Relaxed surfaces of Zr2SbP (P63/mmc)

Miller indices refer to the conventional cell with roughly a = 3.8 Å, c = 13.3 Å. A slab's termination, or an adsorbate's site, needn't be the most stable one. Unless it was free, the lattice is the bulk crystal's, which may come from another functional.

A (10-10) slab (6 P, 6 Sb and 12 Zr atoms), relaxed in RPBE:
24
Lattice="3.8596 0 0 0 13.469 0 0 0 26.1416" pbc="T T F"
Sb 1.93 3.367 7.362
Zr 0 1.612 8.848
Zr 0 5.123 8.848
P 1.93 0.064 9.668
P 1.93 6.67 9.668
Zr 0 7.962 10.892
Zr 0 12.242 10.892
Sb 0 3.367 11.079
Sb 1.93 10.102 11.706
Zr 1.93 1.38 12.076
Zr 1.93 5.355 12.076
P 0 0 13.071
P 0 6.734 13.071
Zr 1.93 8.114 14.066
Zr 1.93 12.089 14.066
Sb 1.93 3.367 14.435
Sb 0 10.102 15.063
Zr 0 1.227 15.249
Zr 0 5.507 15.249
P 1.93 6.799 16.474
P 1.93 13.405 16.474
Zr 0 8.346 17.294
Zr 0 11.857 17.294
Sb 1.93 10.102 18.78

A (10-10) slab with H added as an adsorbate (1 H, 12 P, 12 Sb and 24 Zr atoms), relaxed in RPBE with the first 26 atoms held:
49
Lattice="7.7191 0 0 0 13.469 0 0 0 26.1416" pbc="T T F"
Sb 1.93 3.367 6.112
Sb 5.789 3.367 6.112
Zr 0 1.612 7.598
Zr 3.86 1.612 7.598
Zr 0 5.123 7.598
Zr 3.86 5.123 7.598
P 1.93 0.064 8.418
P 5.789 0.064 8.418
P 1.93 6.67 8.418
P 5.789 6.67 8.418
Zr 0 7.962 9.642
Zr 3.86 7.962 9.642
Zr 0 12.242 9.642
Zr 3.86 12.242 9.642
Sb 0 3.367 9.829
Sb 3.86 3.367 9.829
Sb 1.93 10.102 10.456
Sb 5.789 10.102 10.456
Zr 1.93 1.38 10.826
Zr 5.789 1.38 10.826
Zr 1.93 5.355 10.826
Zr 5.789 5.355 10.826
P 0 0 11.821
P 3.86 0 11.821
P 0 6.734 11.821
P 3.86 6.734 11.821
Zr 1.921 8.1 12.822
Zr 5.799 8.1 12.822
Zr 1.921 12.103 12.822
Zr 5.799 12.103 12.822
Sb 2.003 3.367 13.051
Sb 5.716 3.367 13.051
Sb 0 10.102 13.812
Sb 3.86 10.102 13.794
Zr 3.86 1.239 13.991
Zr 3.86 5.495 13.991
Zr 0 1.438 14.054
Zr 0 5.297 14.054
H 0 3.367 15.154
P 1.923 6.741 15.215
P 5.797 6.741 15.215
P 1.923 13.463 15.215
P 5.797 13.463 15.215
Zr 0 8.304 16.008
Zr 3.86 8.327 16.007
Zr 0 11.899 16.008
Zr 3.86 11.877 16.007
Sb 1.925 10.102 17.468
Sb 5.795 10.102 17.468

A (10-10) slab with H added as an adsorbate (1 H, 12 P, 12 Sb and 24 Zr atoms), relaxed in RPBE with the first 26 atoms held:
49
Lattice="7.7191 0 0 0 13.469 0 0 0 26.1416" pbc="T T F"
Sb 1.93 3.367 6.112
Sb 5.789 3.367 6.112
Zr 0 1.612 7.598
Zr 3.86 1.612 7.598
Zr 0 5.123 7.598
Zr 3.86 5.123 7.598
P 1.93 0.064 8.418
P 5.789 0.064 8.418
P 1.93 6.67 8.418
P 5.789 6.67 8.418
Zr 0 7.962 9.642
Zr 3.86 7.962 9.642
Zr 0 12.242 9.642
Zr 3.86 12.242 9.642
Sb 0 3.367 9.829
Sb 3.86 3.367 9.829
Sb 1.93 10.102 10.456
Sb 5.789 10.102 10.456
Zr 1.93 1.38 10.826
Zr 5.789 1.38 10.826
Zr 1.93 5.355 10.826
Zr 5.789 5.355 10.826
P 0 0 11.821
P 3.86 0 11.821
P 0 6.734 11.821
P 3.86 6.734 11.821
Zr 1.919 8.129 12.812
Zr 5.8 8.129 12.812
Zr 1.923 12.082 12.813
Zr 5.796 12.082 12.813
Sb 1.928 3.367 13.179
Sb 5.791 3.367 13.179
Sb 3.86 10.102 13.816
Sb 0 10.11 13.859
Zr 0 1.231 14.004
Zr 3.86 1.235 13.991
Zr 0 5.503 13.999
Zr 3.86 5.497 13.995
P 1.925 6.801 15.209
P 5.795 6.801 15.209
P 1.94 13.404 15.21
P 5.779 13.404 15.21
Zr 3.86 8.332 16.041
Zr 3.86 11.848 16.05
Zr 0 8.364 16.064
Zr 0 11.982 16.274
Sb 1.965 10.076 17.542
Sb 5.754 10.076 17.542
H 0 13.06 17.825

A (10-10) slab with Cl added as an adsorbate (1 Cl, 12 P, 12 Sb and 24 Zr atoms), relaxed in RPBE with the first 26 atoms held:
49
Lattice="7.7191 0 0 0 13.469 0 0 0 26.1416" pbc="T T F"
Sb 1.93 3.367 6.112
Sb 5.789 3.367 6.112
Zr 0 1.612 7.598
Zr 3.86 1.612 7.598
Zr 0 5.123 7.598
Zr 3.86 5.123 7.598
P 1.93 0.064 8.418
P 5.789 0.064 8.418
P 1.93 6.67 8.418
P 5.789 6.67 8.418
Zr 0 7.962 9.642
Zr 3.86 7.962 9.642
Zr 0 12.242 9.642
Zr 3.86 12.242 9.642
Sb 0 3.367 9.829
Sb 3.86 3.367 9.829
Sb 1.93 10.102 10.456
Sb 5.789 10.102 10.456
Zr 1.93 1.38 10.826
Zr 5.789 1.38 10.826
Zr 1.93 5.355 10.826
Zr 5.789 5.355 10.826
P 0 0 11.821
P 3.86 0 11.821
P 0 6.734 11.821
P 3.86 6.734 11.821
Zr 1.92 8.107 12.814
Zr 5.799 8.107 12.814
Zr 1.92 12.097 12.814
Zr 5.799 12.097 12.814
Sb 1.988 3.367 13.066
Sb 5.731 3.367 13.066
Sb 0 10.102 13.806
Sb 3.86 10.102 13.79
Zr 3.86 1.239 13.994
Zr 3.86 5.496 13.994
Zr 0 1.379 14.088
Zr 0 5.355 14.088
P 1.932 6.776 15.206
P 5.788 6.776 15.206
P 1.932 13.427 15.206
P 5.788 13.427 15.206
Cl 0 3.367 16.012
Zr 0 8.328 16.019
Zr 3.86 8.345 16.016
Zr 0 11.875 16.019
Zr 3.86 11.858 16.016
Sb 1.926 10.102 17.488
Sb 5.793 10.102 17.488

A (10-10) slab with Cl added as an adsorbate (1 Cl, 12 P, 12 Sb and 24 Zr atoms), relaxed in RPBE with the first 26 atoms held:
49
Lattice="7.7191 0 0 0 13.469 0 0 0 26.1416" pbc="T T F"
Sb 1.93 3.367 6.112
Sb 5.789 3.367 6.112
Zr 0 1.612 7.598
Zr 3.86 1.612 7.598
Zr 0 5.123 7.598
Zr 3.86 5.123 7.598
P 1.93 0.064 8.418
P 5.789 0.064 8.418
P 1.93 6.67 8.418
P 5.789 6.67 8.418
Zr 0 7.962 9.642
Zr 3.86 7.962 9.642
Zr 0 12.242 9.642
Zr 3.86 12.242 9.642
Sb 0 3.367 9.829
Sb 3.86 3.367 9.829
Sb 1.93 10.102 10.456
Sb 5.789 10.102 10.456
Zr 1.93 1.38 10.826
Zr 5.789 1.38 10.826
Zr 1.93 5.355 10.826
Zr 5.789 5.355 10.826
P 0 0 11.821
P 3.86 0 11.821
P 0 6.734 11.821
P 3.86 6.734 11.821
Zr 1.924 8.128 12.797
Zr 5.795 8.128 12.797
Zr 1.91 12.067 12.821
Zr 5.81 12.067 12.821
Sb 1.928 3.378 13.181
Sb 5.791 3.378 13.181
Sb 3.86 10.102 13.812
Sb 0 10.062 13.919
Zr 0 1.237 13.997
Zr 3.86 1.245 13.991
Zr 0 5.52 14.01
Zr 3.86 5.513 13.995
P 1.939 6.837 15.192
P 5.78 6.837 15.192
P 1.921 13.415 15.207
P 5.798 13.415 15.207
Zr 3.86 11.888 16.021
Zr 3.86 8.373 16.057
Zr 0 11.851 16.074
Zr 0 8.163 16.42
Sb 1.979 10.154 17.543
Sb 5.74 10.154 17.543
Cl 0 6.792 18.396

A (10-10) slab (8 P, 8 Sb and 16 Zr atoms), relaxed in r2SCAN:
32
Lattice="3.8427 0 0 0 13.3269 0 0 0 29.4207" pbc="T T F"
Sb 1.921 3.332 7.405
Zr 0 1.564 8.82
Zr 0 5.1 8.82
P 1.921 0.034 9.664
P 1.921 6.63 9.664
Zr 0 7.891 10.906
Zr 0 12.099 10.906
Sb 0 3.332 11.009
Sb 1.921 9.995 11.733
Zr 1.921 1.358 12.02
Zr 1.921 5.306 12.02
P 0 0.02 13.104
P 0 6.643 13.104
Zr 1.921 8.046 14.113
Zr 1.921 11.944 14.113
Sb 1.921 3.332 14.22
Sb 0 9.995 15.201
Zr 0 1.383 15.308
Zr 0 5.281 15.308
P 1.921 6.684 16.317
P 1.921 13.307 16.317
Zr 0 8.021 17.401
Zr 0 11.969 17.401
Sb 0 3.332 17.688
Sb 1.921 9.995 18.412
Zr 1.921 1.228 18.515
Zr 1.921 5.436 18.515
P 0 6.697 19.756
P 0 13.293 19.756
Zr 1.921 8.227 20.601
Zr 1.921 11.763 20.601
Sb 0 9.995 22.016

A (10-11) slab (8 P, 8 Sb and 16 Zr atoms), relaxed in r2SCAN with the first 15 atoms held:
32
Lattice="3.8427 0 0 1.9213 13.7361 0 0 0 29.0542" pbc="T T F"
Sb 1.921 8.354 11.868
P 3.843 4.852 12.137
Sb 1.921 1.351 12.406
Zr 1.921 12.916 13.007
Zr 1.921 5.914 13.545
P 3.843 11.317 13.751
Zr 3.843 2.985 13.957
Zr 1.921 9.719 14.496
Sb 3.843 7.547 15.097
P 1.921 4.046 15.366
Sb 3.843 0.545 15.635
Zr 3.843 12.11 16.236
Zr 3.843 5.108 16.774
P 1.921 10.511 16.98
Zr 1.921 2.179 17.186
Zr 3.843 4.529 8.05
Sb 3.843 1.919 8.91
P 1.921 5.904 8.879
Zr 3.843 13.666 10.01
Zr 3.843 6.669 10.421
P 1.921 12.014 10.437
Zr 1.921 3.757 10.584
Zr 3.843 10.546 11.373
Zr 3.843 8.932 17.674
Sb 1.921 6.787 18.205
P 3.843 3.213 18.675
Sb 3.843 13.461 18.952
Zr 1.921 11.248 19.391
Zr 1.921 4.512 19.86
P 3.843 9.685 20.276
Zr 1.921 7.975 20.749
Sb 3.843 5.913 21.658

A (20-21) slab (14 P, 14 Sb and 28 Zr atoms), relaxed in r2SCAN with the first 27 atoms held:
56
Lattice="3.8427 0 0 1.9213 26.8608 0 0 0 28.7915" pbc="T T F"
Zr 3.843 20.647 11.692
Zr 1.921 13.897 11.967
P 3.843 5.788 12.073
Zr 3.843 24.538 12.178
Zr 1.921 17.789 12.453
Sb 1.921 2.344 12.761
P 3.843 12.4 12.898
Sb 1.921 22.455 13.036
Zr 1.921 7.011 13.343
Zr 3.843 0.261 13.619
P 3.843 19.012 13.724
Zr 1.921 10.902 13.829
Zr 3.843 4.152 14.104
Sb 1.921 15.568 14.412
P 3.843 25.624 14.549
Sb 3.843 8.819 14.687
Zr 1.921 20.235 14.995
Zr 3.843 13.485 15.27
P 1.921 5.375 15.375
Zr 1.921 24.126 15.48
Zr 3.843 17.376 15.756
Sb 3.843 1.932 16.063
P 1.921 11.987 16.201
Sb 3.843 22.043 16.338
Zr 3.843 6.598 16.646
Zr 3.843 26.709 16.921
P 1.921 18.599 17.026
Sb 1.921 16.466 7.679
Zr 3.843 4.992 8.02
P 1.921 6.423 8.715
Zr 3.843 14.498 8.819
Sb 3.843 2.525 9.241
Zr 3.843 18.051 9.29
P 1.921 12.865 9.467
Zr 3.843 7.387 10.144
P 1.921 19.492 10.33
Zr 1.921 0.662 10.542
Zr 3.843 11.459 10.564
Zr 1.921 4.528 10.686
P 1.921 25.925 11.142
Sb 3.843 15.981 11.205
Sb 1.921 9.318 11.254
Zr 3.843 10.509 17.082
Zr 1.921 3.852 17.362
Sb 3.843 15.161 17.802
Sb 1.921 8.436 17.868
P 1.921 25.252 17.972
Zr 3.843 19.96 18.175
Zr 1.921 13.02 18.502
Zr 3.843 23.604 18.648
P 3.843 4.94 18.771
P 3.843 11.575 19.569
Zr 1.921 6.379 19.789
Sb 1.921 21.607 19.751
Zr 1.921 9.937 20.242
Sb 3.843 7.998 21.396

A (10-12) slab (8 P, 8 Sb and 16 Zr atoms), relaxed in r2SCAN:
32
Lattice="3.8427 0 0 0 14.8965 0 0 0 27.1416" pbc="T T F"
Zr 0 3.518 7.929
Sb 0 0.788 8.321
Zr 1.921 13.551 9.046
P 1.921 4.611 9.069
P 0 11.838 9.094
Sb 0 7.941 9.488
Zr 1.921 10.165 9.645
Zr 1.921 2.205 10.343
Zr 0 5.19 10.69
Sb 1.921 14.422 11.692
Zr 0 12.162 11.796
P 0 2.896 12.018
P 1.921 10.44 12.16
Zr 0 8.697 12.397
Sb 1.921 6.471 12.522
Zr 0 0.779 13.576
Zr 1.921 3.71 13.565
Sb 0 12.914 14.619
Zr 1.921 10.688 14.745
P 0 8.944 14.981
P 1.921 1.593 15.123
Zr 1.921 7.223 15.346
Sb 0 4.963 15.45
Zr 1.921 14.195 16.452
Zr 0 2.284 16.799
Zr 0 9.219 17.496
Sb 1.921 11.444 17.654
P 1.921 7.547 18.048
Zr 0 5.834 18.096
P 0 14.774 18.072
Sb 1.921 3.7 18.82
Zr 1.921 0.97 19.213
